Relaxed surfaces of LiAlMg2Cd2Te6 (C2)

Miller indices refer to the conventional cell with roughly a = 6.3 Å, b = 18.7 Å, c = 6.3 Å, beta = 90.2°. A slab's termination, or an adsorbate's site, needn't be the most stable one. Unless it was free, the lattice is the bulk crystal's, which may come from another functional.

A (010) slab (2 Al, 4 Cd, 2 Li, 4 Mg and 12 Te atoms), relaxed in r2SCAN+rVV10 with the first 14 atoms held:
24
Lattice="6.3349 0 0 0.0091 6.3517 0 0 0 32.8297" pbc="T T F"
Te 4.789 1.639 11.966
Te 1.555 4.713 11.966
Li 3.167 0 13.344
Al 0.005 3.176 13.382
Te 1.575 1.629 14.759
Te 4.769 4.723 14.759
Cd 0 0 16.371
Cd 3.172 3.176 16.459
Te 4.762 1.547 18.073
Te 1.582 4.805 18.073
Mg 0.005 3.176 19.619
Mg 3.167 0 19.668
Te 1.622 1.639 21.234
Te 4.722 4.713 21.234
Cd 0.005 3.176 8.638
Te 1.858 1.309 8.652
Te 4.486 5.043 8.652
Mg 0 0 10.315
Mg 3.172 3.176 10.295
Al 3.172 3.176 22.72
Li 0 0 22.801
Te 4.905 1.96 24.29
Te 1.439 4.392 24.29
Cd 3.167 0 24.38

A (10-1) slab (5 Al, 10 Cd, 5 Li, 10 Mg and 30 Te atoms), relaxed in r2SCAN+rVV10:
60
Lattice="8.9772 0 0 0 18.5374 0 0 0 23.4184" pbc="T T F"
Te 2.276 10.672 6.641
Te 6.744 4.514 6.817
Te 2.227 4.662 6.887
Te 2.334 17.116 6.89
Te 6.622 17.094 6.895
Te 6.704 10.599 7.145
Li 8.961 18.448 7.328
Mg 4.546 5.874 7.613
Mg 8.912 5.926 7.588
Cd 0.12 11.945 7.628
Cd 4.356 12.041 7.685
Al 4.482 18.203 7.653
Li 2.24 9.494 9.148
Cd 2.197 3.225 9.288
Cd 6.761 3.233 9.318
Mg 6.753 15.714 9.295
Mg 2.204 15.757 9.301
Te 4.479 1.546 9.409
Te 4.508 7.946 9.415
Te 8.942 7.948 9.435
Al 6.723 9.36 9.435
Te 0.009 14.075 9.374
Te 8.967 1.501 9.498
Te 4.461 14.136 9.469
Li 4.477 0.096 11.709
Al 8.965 0.113 11.709
Te 2.259 4.755 11.691
Te 6.695 4.755 11.728
Mg 8.965 6.348 11.709
Mg 4.477 6.399 11.709
Te 2.221 10.742 11.728
Te 6.732 10.742 11.691
Cd 4.477 12.438 11.709
Cd 8.965 12.488 11.709
Te 2.156 17.173 11.722
Te 6.797 17.173 11.696
Te 8.964 1.501 13.921
Te 4.492 14.136 13.949
Te 4.475 1.546 14.01
Te 0.012 7.948 13.983
Te 4.445 7.946 14.003
Al 2.23 9.36 13.983
Te 8.945 14.075 14.045
Cd 2.192 3.233 14.101
Cd 6.757 3.225 14.13
Mg 2.201 15.714 14.124
Mg 6.749 15.757 14.118
Li 6.713 9.494 14.271
Cd 4.597 12.041 15.734
Mg 0.042 5.926 15.83
Mg 4.407 5.874 15.806
Cd 8.833 11.945 15.79
Al 4.471 18.203 15.766
Li 8.97 18.448 16.091
Te 2.25 10.599 16.274
Te 6.726 4.662 16.531
Te 2.331 17.094 16.524
Te 6.619 17.116 16.528
Te 2.209 4.514 16.602
Te 6.677 10.672 16.778

A (101) slab (5 Al, 10 Cd, 5 Li, 10 Mg and 30 Te atoms), relaxed in r2SCAN+rVV10:
60
Lattice="8.9644 0 0 0 18.5374 0 0 0 23.4791" pbc="T T F"
Te 8.935 17.11 6.707
Te 4.464 4.862 6.883
Te 8.877 10.733 6.855
Te 4.587 10.772 6.887
Te 0.012 4.73 6.96
Te 4.499 17.224 7.147
Li 2.257 9.436 7.421
Mg 6.814 15.796 7.615
Mg 2.146 15.874 7.568
Cd 2.302 3.398 7.703
Cd 6.659 3.447 7.717
Al 6.729 9.677 7.668
Li 0 18.265 9.192
Mg 0.027 6.128 9.339
Mg 4.462 6.143 9.341
Cd 0.037 12.088 9.312
Cd 4.462 12.136 9.344
Te 6.718 1.292 9.448
Te 6.731 7.772 9.399
Te 2.227 13.849 9.403
Te 2.249 1.297 9.482
Te 2.241 7.779 9.537
Te 6.752 13.803 9.489
Al 4.483 18.452 9.453
Cd 6.729 2.909 11.74
Cd 2.247 2.996 11.74
Te 4.527 4.664 11.741
Te 8.932 4.664 11.738
Al 2.247 9.182 11.74
Li 6.729 9.159 11.74
Te 0.062 10.621 11.739
Te 4.432 10.621 11.74
Mg 2.247 15.36 11.74
Mg 6.729 15.401 11.74
Te 4.478 17.044 11.69
Te 0.016 17.044 11.789
Te 2.253 7.779 13.942
Te 2.245 1.297 13.997
Te 6.741 1.292 14.031
Te 6.706 13.803 13.99
Al 0.011 18.452 14.026
Mg 0.032 6.143 14.138
Mg 4.467 6.128 14.14
Te 6.728 7.772 14.08
Cd 0.032 12.136 14.135
Te 2.267 13.849 14.076
Cd 4.457 12.088 14.167
Li 4.494 18.265 14.287
Cd 2.192 3.398 15.776
Cd 6.799 3.447 15.762
Al 6.729 9.677 15.811
Mg 6.645 15.796 15.864
Mg 2.348 15.874 15.911
Li 2.237 9.436 16.058
Te 8.96 17.224 16.332
Te 4.482 4.73 16.52
Te 0.03 4.862 16.596
Te 4.581 10.733 16.624
Te 8.871 10.772 16.592
Te 4.524 17.11 16.772

A (021) slab (4 Al, 8 Cd, 4 Li, 8 Mg and 24 Te atoms), relaxed in r2SCAN+rVV10 with the first 18 atoms held:
48
Lattice="11.6717 0 0 3.4285 12.1971 0 0 0 24.8589" pbc="T T F"
Mg 6.665 1.407 10.765
Mg 8.379 7.506 10.765
Te 10.056 5.378 11.139
Te 11.771 11.476 11.139
Cd 10.941 0.201 11.57
Cd 12.655 6.299 11.57
Te 2.742 4.146 11.886
Te 4.456 10.244 11.886
Li 5.183 5.114 12.429
Li 6.898 11.213 12.429
Te 6.731 2.995 13.002
Te 8.445 9.093 13.002
Mg 9.288 3.956 13.357
Mg 11.002 10.054 13.357
Te 10.975 1.843 13.826
Te 12.69 7.941 13.826
Cd 1.923 2.74 14.14
Cd 3.637 8.839 14.14
Li 3.906 12.086 7.377
Te 3.066 3.826 7.5
Te 4.972 9.706 7.496
Te 7.335 2.538 8.272
Te 9.168 8.642 8.334
Mg 5.45 4.516 8.508
Mg 7.3 10.584 8.595
Te 13.575 7.524 9.176
Te 11.805 1.646 9.31
Cd 9.661 3.406 9.291
Cd 11.564 9.359 9.387
Al 2.558 2.666 9.684
Al 4.187 8.661 9.754
Te 4.061 0.544 10.27
Te 5.804 6.616 10.258
Te 5.404 6.688 14.597
Te 3.719 0.614 14.674
Al 7.842 7.676 15.12
Al 6.154 1.587 15.204
Te 9.308 5.536 15.61
Mg 13.592 12.14 15.604
Mg 11.957 6.124 15.675
Te 10.936 11.596 15.705
Cd 4.336 4.696 16.264
Cd 6.237 10.77 16.368
Te 3.535 10.241 16.614
Te 1.716 4.101 16.664
Li 7.19 5.691 17.346
Te 6.203 3.025 17.378
Te 7.87 8.796 17.404

A (101) slab (8 Al, 16 Cd, 8 Li, 16 Mg and 48 Te atoms), relaxed in r2SCAN+rVV10 with the first 26 atoms held:
96
Lattice="8.9644 0 0 0 18.5374 0 0 0 30.2119" pbc="T T F"
Te 0.017 17.14 11.801
Te 2.242 7.871 13.923
Al 0.012 0.019 13.984
Te 2.216 1.396 13.963
Te 6.772 1.396 14.005
Mg 0.012 6.256 13.984
Mg 4.494 6.305 13.984
Te 6.746 7.871 14.045
Cd 4.494 12.276 13.984
Cd 0.012 12.364 13.984
Te 2.288 13.978 14.006
Te 6.7 13.978 13.961
Li 4.494 18.519 13.984
Cd 2.259 3.008 16.228
Cd 6.741 3.095 16.228
Te 4.465 4.71 16.206
Li 2.259 9.25 16.228
Al 6.741 9.287 16.228
Te 4.537 10.665 16.249
Te 8.945 10.665 16.207
Mg 6.741 15.525 16.228
Mg 2.259 15.574 16.228
Te 0.007 17.14 16.167
Te 0.053 4.71 16.251
Te 4.511 17.14 16.289
Te 6.736 7.871 18.411
Te 8.928 17.232 6.688
Te 4.463 4.958 6.829
Te 8.87 10.84 6.785
Te 4.584 10.881 6.815
Te 0.012 4.83 6.864
Te 4.501 17.346 7.057
Li 2.253 9.558 7.392
Mg 2.152 15.996 7.517
Al 6.723 9.783 7.605
Mg 6.804 15.909 7.578
Cd 2.291 3.506 7.656
Cd 6.667 3.555 7.668
Mg 0.025 6.251 9.226
Cd 0.036 12.201 9.234
Li 8.963 18.357 9.188
Mg 4.463 6.249 9.276
Te 6.729 7.889 9.349
Cd 4.455 12.248 9.268
Al 4.483 0.053 9.353
Te 2.241 1.414 9.449
Te 6.725 1.412 9.418
Te 2.225 13.967 9.351
Te 2.242 7.887 9.505
Te 6.748 13.914 9.458
Te 8.931 4.776 11.614
Te 4.436 10.708 11.648
Te 4.476 17.157 11.57
Cd 6.741 3.024 11.729
Cd 2.232 3.109 11.726
Te 4.523 4.754 11.664
Al 2.238 9.291 11.713
Li 6.743 9.267 11.718
Te 0.062 10.741 11.664
Mg 2.251 15.489 11.686
Mg 6.725 15.54 11.694
Li 0.01 -0.001 18.494
Al 4.515 0.022 18.499
Te 6.691 1.472 18.548
Mg 4.502 6.22 18.526
Mg 0.028 6.272 18.518
Cd 0.012 12.293 18.483
Cd 4.521 12.377 18.486
Te 2.23 14.022 18.548
Te 2.317 1.44 18.564
Te 2.277 7.888 18.642
Te 6.786 14.045 18.598
Te 4.511 17.156 20.707
Te 0.005 4.645 20.754
Te 0.028 10.681 20.794
Te 4.512 10.683 20.763
Cd 2.298 2.979 20.944
Te 4.528 4.699 20.861
Al 2.27 9.321 20.859
Mg 2.29 15.518 20.936
Te 0.024 17.158 20.863
Cd 6.717 2.932 20.978
Li 6.754 9.088 21.024
Mg 6.728 15.519 20.986
Cd 0.086 12.824 22.544
Al 0.03 0.514 22.607
Mg 8.913 6.64 22.634
Cd 4.462 12.775 22.555
Mg 4.601 6.728 22.695
Li 4.5 0.289 22.82
Te 2.252 8.078 23.155
Te 6.741 14.098 23.348
Te 2.169 1.612 23.397
Te 6.847 1.571 23.427
Te 2.29 14.227 23.383
Te 6.789 7.964 23.523

A (10-1) slab (8 Al, 16 Cd, 8 Li, 16 Mg and 48 Te atoms), relaxed in r2SCAN+rVV10 with the first 28 atoms held:
96
Lattice="8.9772 0 0 0 18.5374 0 0 0 30.1417" pbc="T T F"
Te 6.698 4.71 11.744
Te 2.211 10.665 11.746
Te 0.003 1.396 13.913
Te 0.043 7.871 13.94
Te 4.493 13.978 13.915
Te 4.45 1.396 13.987
Cd 6.715 3.008 13.95
Cd 2.226 3.095 13.95
Te 4.41 7.871 13.961
Li 6.715 9.25 13.95
Al 2.226 9.287 13.95
Te 8.937 13.978 13.985
Mg 2.226 15.525 13.95
Mg 6.715 15.574 13.95
Al 4.465 0.019 16.191
Te 2.198 4.71 16.226
Te 6.732 4.71 16.156
Mg 4.465 6.256 16.191
Mg 8.953 6.305 16.191
Te 2.242 10.665 16.154
Te 6.688 10.665 16.228
Cd 8.953 12.276 16.191
Cd 4.465 12.364 16.191
Te 2.282 17.14 16.181
Te 6.648 17.14 16.202
Li 8.953 18.519 16.191
Te 4.48 1.396 18.395
Te 8.97 13.978 18.397
Te 2.283 10.542 6.633
Te 6.739 4.42 6.799
Te 2.224 4.565 6.777
Te 6.623 17.011 6.839
Te 2.339 17.067 6.836
Te 6.7 10.476 7.049
Li 8.951 18.37 7.316
Mg 8.923 5.825 7.538
Mg 4.526 5.776 7.564
Cd 0.109 11.819 7.578
Al 4.495 18.125 7.623
Cd 4.369 11.926 7.653
Cd 2.193 3.108 9.161
Li 2.241 9.407 9.159
Mg 2.206 15.643 9.207
Mg 6.756 15.61 9.224
Cd 6.748 3.199 9.325
Al 6.726 9.232 9.335
Te 0.008 13.964 9.309
Te 4.485 1.463 9.388
Te 4.501 7.834 9.388
Te 8.95 7.833 9.404
Te 4.465 14.028 9.436
Te 8.94 1.434 9.482
Te 2.261 4.634 11.572
Te 6.741 10.642 11.563
Te 2.154 17.069 11.623
Te 6.799 17.089 11.613
Al 8.975 0.018 11.679
Mg 0.024 6.247 11.698
Mg 4.445 6.299 11.698
Cd 4.483 12.306 11.67
Cd 8.958 12.395 11.666
Li 4.467 18.514 11.676
Mg 6.667 15.516 18.444
Mg 2.246 15.568 18.443
Cd 2.208 3.037 18.471
Cd 6.711 3.126 18.476
Te 4.537 7.8 18.518
Te 8.869 7.82 18.529
Li 2.224 9.245 18.466
Al 6.693 9.287 18.463
Te 8.927 1.374 18.578
Te 4.43 13.903 18.57
Te 2.226 4.759 20.706
Te 6.729 10.702 20.66
Te 6.718 17.102 20.737
Te 6.683 4.695 20.833
Te 2.206 10.732 20.754
Cd 8.92 12.467 20.816
Te 2.19 17.102 20.754
Al 8.943 18.501 20.807
Mg 8.913 6.341 20.917
Mg 4.486 6.375 20.935
Li 4.45 0.138 20.983
Cd 4.498 12.376 20.981
Cd 2.323 2.657 22.489
Al 2.196 8.857 22.518
Cd 6.582 2.55 22.563
Mg 2.165 15.045 22.577
Mg 6.745 15.093 22.604
Li 6.717 9.102 22.825
Te 8.969 1.207 23.092
Te 0.069 7.742 23.303
Te 4.352 7.798 23.306
Te 8.93 13.689 23.342
Te 4.467 13.833 23.365
Te 4.408 1.273 23.508
